Relaxed structures: I41/a CaWO4(101) on F-43m BAs(110)

2 cells of CaWO4(101) on 4 of BAs(110), with [11-1] along [1-10]; the film is strained by +3.5% and −3.7% in the plane and +0.6% along its normal. The learned potential PET-MAD placed the film on the substrate, for up to three pairs of terminations. DFT then relaxed up to 6 Å on each side of the interface, with the rest of the substrate held and the rest of the film rigid, and the same atoms of each slab alone.

The interface (56 As, 56 B, 16 Ca, 64 O and 16 W atoms), relaxed in r2SCAN+rVV10:
208
Lattice="-6.7606 0 0 -3.3803 -9.5609 0 0 0 56" pbc="T T F"
As -6.764 -8.444 6.878
As -3.384 -8.444 6.878
As -6.764 -3.664 6.878
As -3.384 -3.664 6.878
B -8.454 -7.442 7.405
B -5.073 -7.442 7.405
B -5.073 -2.662 7.405
B -1.693 -2.662 7.405
As -8.451 -5.95 8.72
As -5.071 -5.95 8.72
B -6.762 -4.785 8.704
B -3.381 -4.785 8.704
As -5.071 -1.169 8.72
As -1.69 -1.169 8.72
B -3.381 -0.005 8.704
B -0.001 -0.005 8.704
As -6.758 -8.373 10.406
As -3.378 -8.373 10.406
B -8.448 -7.178 10.422
B -5.068 -7.178 10.422
As -6.758 -3.592 10.406
As -3.378 -3.592 10.406
B -5.068 -2.397 10.422
B -1.688 -2.397 10.422
As -8.451 -5.976 12.098
As -5.07 -5.976 12.098
B -6.761 -4.78 12.098
B -3.38 -4.78 12.098
As -5.07 -1.195 12.098
As -1.69 -1.195 12.098
B -3.38 0 12.098
B 0 0 12.098
As -6.761 -8.366 13.788
As -3.38 -8.366 13.788
B -8.451 -7.171 13.788
B -5.07 -7.171 13.788
As -6.761 -3.585 13.788
As -3.38 -3.585 13.788
B -5.07 -2.39 13.788
B -1.69 -2.39 13.788
As -8.451 -5.976 15.478
As -5.07 -5.976 15.478
B -6.761 -4.78 15.478
B -3.38 -4.78 15.478
As -5.07 -1.195 15.478
As -1.69 -1.195 15.478
B -3.38 0 15.478
B 0 0 15.478
As -6.761 -8.366 17.168
As -3.38 -8.366 17.168
B -8.451 -7.171 17.168
B -5.07 -7.171 17.168
As -6.761 -3.585 17.168
As -3.38 -3.585 17.168
B -5.07 -2.39 17.168
B -1.69 -2.39 17.168
As -8.451 -5.976 18.858
As -5.07 -5.976 18.858
B -6.761 -4.78 18.858
B -3.38 -4.78 18.858
As -5.07 -1.195 18.858
As -1.69 -1.195 18.858
B -3.38 0 18.858
B 0 0 18.858
As -6.761 -8.366 20.548
As -3.38 -8.366 20.548
B -8.451 -7.171 20.548
B -5.07 -7.171 20.548
As -6.761 -3.585 20.548
As -3.38 -3.585 20.548
B -5.07 -2.39 20.548
B -1.69 -2.39 20.548
As -8.451 -5.976 22.239
As -5.07 -5.976 22.239
B -6.761 -4.78 22.239
B -3.38 -4.78 22.239
As -5.07 -1.195 22.239
As -1.69 -1.195 22.239
B -3.38 0 22.239
B 0 0 22.239
As -6.761 -8.366 23.929
As -3.38 -8.366 23.929
B -8.451 -7.171 23.929
B -5.07 -7.171 23.929
As -6.761 -3.585 23.929
As -3.38 -3.585 23.929
B -5.07 -2.39 23.929
B -1.69 -2.39 23.929
As -8.451 -5.964 25.614
As -5.062 -5.973 25.613
B -6.755 -4.796 25.602
B -3.381 -4.772 25.649
As -5.07 -1.212 25.62
As -1.688 -1.209 25.616
B -6.755 -0.021 25.592
B -3.381 -0.016 25.607
As -6.749 -8.32 27.291
As -3.364 -8.318 27.271
B -5.053 -7.154 27.292
B -8.439 -7.14 27.294
As -6.763 -3.598 27.327
B -5.071 -2.414 27.296
B -1.7 -2.425 27.281
As -3.387 -3.598 27.392
B -6.719 -0.26 28.568
B -3.383 -0.262 28.598
B -6.759 -5.12 28.678
As -1.663 -1.238 29.033
As -8.487 -6.073 29.122
As -5.055 -6.108 29.097
B -3.411 -4.777 29.131
As -5.06 -1.278 29.121
O -3.395 -4.108 30.502
O -5.161 -8.651 31.194
Ca -2.87 -7.978 31.346
Ca -1.156 -3.122 31.321
O -6.088 -4.614 31.549
O -7.868 -9.435 31.754
W -4.413 -4.588 32.048
O -6.126 -1.947 31.997
O -7.693 -6.818 32.133
W -6.212 -9.363 32.407
O -3.935 -6.234 32.512
O -2.229 -1.495 32.601
O -1.809 -4.328 33.134
O -3.425 -9.062 33.313
O -4.351 -3.577 33.496
W -6.024 -1.097 33.535
W -7.737 -5.869 33.597
O -6.133 -8.42 33.941
O -6.114 -5.606 34.318
O -4.407 -0.95 34.318
Ca -4.285 -7.293 34.737
O -8.714 -6.851 34.723
Ca -2.566 -2.542 34.706
O -6.972 -2.12 34.657
Ca -7.522 -8.714 35.9
O -8.181 -4.361 35.944
Ca -5.855 -3.901 35.927
O -9.856 -9.14 35.979
O -3.965 -5.561 36.369
O -2.275 -0.78 36.369
O -5.61 -7.606 36.72
O -3.92 -2.825 36.72
W -2.358 -5.326 37.124
W -0.668 -0.546 37.124
O -8.416 -6.932 37.436
O -6.726 -2.151 37.436
O -6.324 -5.119 37.965
O -4.634 -0.338 37.965
W -5.613 -6.72 38.276
W -3.923 -1.94 38.276
O -4.049 -9.224 38.682
O -2.359 -4.443 38.682
O -4.008 -6.482 39.032
O -2.318 -1.702 39.032
O -6.553 -7.701 39.437
O -4.863 -2.921 39.437
Ca -8.893 -8.136 39.493
Ca -7.203 -3.356 39.493
Ca -5.435 -9.534 40.674
O -6.082 -5.196 40.728
Ca -3.745 -4.753 40.674
O -4.392 -0.416 40.728
O -8.631 -6.407 41.136
O -6.941 -1.627 41.136
O -3.515 -8.452 41.486
O -1.825 -3.671 41.486
W -7.024 -6.173 41.891
W -5.334 -1.392 41.891
O -6.321 -7.778 42.202
O -4.631 -2.998 42.202
O -4.23 -5.965 42.731
O -2.539 -1.185 42.731
W -3.519 -7.566 43.042
W -1.828 -2.786 43.042
O -7.025 -5.29 43.448
O -5.335 -0.509 43.448
O -8.674 -7.329 43.798
O -6.984 -2.548 43.798
O -4.468 -8.537 44.185
O -2.778 -3.756 44.185
Ca -6.806 -8.963 44.287
Ca -5.116 -4.182 44.287
Ca -8.357 -5.586 45.449
Ca -6.667 -0.806 45.449
O -3.964 -5.961 45.523
O -2.273 -1.181 45.523
O -6.536 -7.207 45.893
O -4.846 -2.427 45.893
O -8.173 -9.306 46.412
O -6.483 -4.525 46.412
W -4.921 -6.972 46.634
W -3.231 -2.192 46.634
O -4.15 -8.575 46.856
O -2.46 -3.794 46.856
O -8.744 -6.645 47.619
O -7.054 -1.865 47.619
W -8.181 -8.331 47.93
W -6.491 -3.551 47.93
O -4.847 -6.203 48.221
O -3.157 -1.423 48.221
O -6.559 -8.286 48.64
O -4.869 -3.505 48.64
Ca -3.011 -4.899 48.726
Ca -1.321 -0.118 48.726
O -9.285 -8.998 49.146
O -7.594 -4.217 49.146

The strained slab of I41/a CaWO4(101) alone (16 Ca, 64 O and 16 W atoms), relaxed in r2SCAN+rVV10:
96
Lattice="-6.7606 0 0 -3.3803 -9.5609 0 0 0 32" pbc="T T F"
O -5.08 -8.663 6.953
O -3.39 -3.882 6.953
Ca -2.887 -7.977 7.35
Ca -1.197 -3.197 7.35
O -7.8 -9.383 7.472
O -6.11 -4.603 7.473
O -7.805 -6.695 7.877
O -6.115 -1.915 7.877
W -6.172 -9.332 8.176
W -4.482 -4.552 8.176
O -3.911 -6.238 8.473
O -2.221 -1.458 8.473
O -3.441 -9.084 9.221
O -1.751 -4.303 9.221
W -7.73 -5.902 9.451
W -6.04 -1.121 9.451
O -6.16 -8.355 9.689
O -4.47 -3.575 9.689
O -6.106 -5.667 10.179
O -4.415 -0.886 10.179
Ca -4.291 -7.298 10.643
O -8.685 -6.907 10.571
Ca -2.601 -2.517 10.643
O -6.995 -2.126 10.571
Ca -7.529 -8.702 11.801
Ca -5.839 -3.922 11.801
O -9.862 -9.143 11.888
O -8.172 -4.362 11.888
O -3.974 -5.557 12.285
O -2.283 -0.777 12.285
O -5.619 -7.602 12.636
O -3.928 -2.821 12.636
W -2.367 -5.323 13.04
W -0.677 -0.542 13.04
O -8.425 -6.928 13.351
O -6.735 -2.148 13.351
O -6.333 -5.115 13.88
O -4.643 -0.335 13.88
W -5.622 -6.717 14.191
W -3.932 -1.936 14.191
O -4.058 -9.22 14.597
O -2.368 -4.44 14.597
O -4.017 -6.479 14.947
O -2.327 -1.698 14.947
Ca -8.902 -8.133 15.409
O -6.561 -7.697 15.353
Ca -7.212 -3.352 15.409
O -4.871 -2.917 15.353
Ca -5.444 -9.53 16.589
O -6.091 -5.192 16.643
Ca -3.754 -4.75 16.589
O -4.401 -0.412 16.643
O -8.64 -6.403 17.051
O -6.95 -1.623 17.051
O -3.524 -8.448 17.402
O -1.834 -3.668 17.402
W -7.033 -6.169 17.806
W -5.343 -1.388 17.806
O -6.33 -7.774 18.118
O -4.64 -2.994 18.118
O -4.238 -5.962 18.647
O -2.548 -1.181 18.647
W -3.527 -7.563 18.958
W -1.837 -2.782 18.958
O -7.034 -5.286 19.364
O -5.344 -0.505 19.364
O -8.683 -7.325 19.714
O -6.993 -2.545 19.714
O -4.477 -8.533 20.1
O -2.787 -3.753 20.1
Ca -6.815 -8.959 20.202
Ca -5.125 -4.179 20.202
O -3.972 -5.958 21.438
Ca -8.366 -5.583 21.365
O -2.282 -1.177 21.438
Ca -6.676 -0.802 21.365
O -6.545 -7.203 21.808
O -4.855 -2.423 21.808
O -8.182 -9.302 22.328
O -6.492 -4.521 22.328
W -4.93 -6.968 22.55
W -3.24 -2.188 22.55
O -4.159 -8.571 22.771
O -2.469 -3.791 22.771
O -8.753 -6.641 23.535
O -7.063 -1.861 23.535
W -8.19 -8.328 23.846
W -6.5 -3.547 23.846
O -4.855 -6.2 24.137
O -3.165 -1.419 24.137
O -6.568 -8.282 24.556
Ca -3.02 -4.895 24.641
O -4.878 -3.501 24.556
Ca -1.33 -0.115 24.641
O -9.293 -8.994 25.062
O -7.603 -4.213 25.062
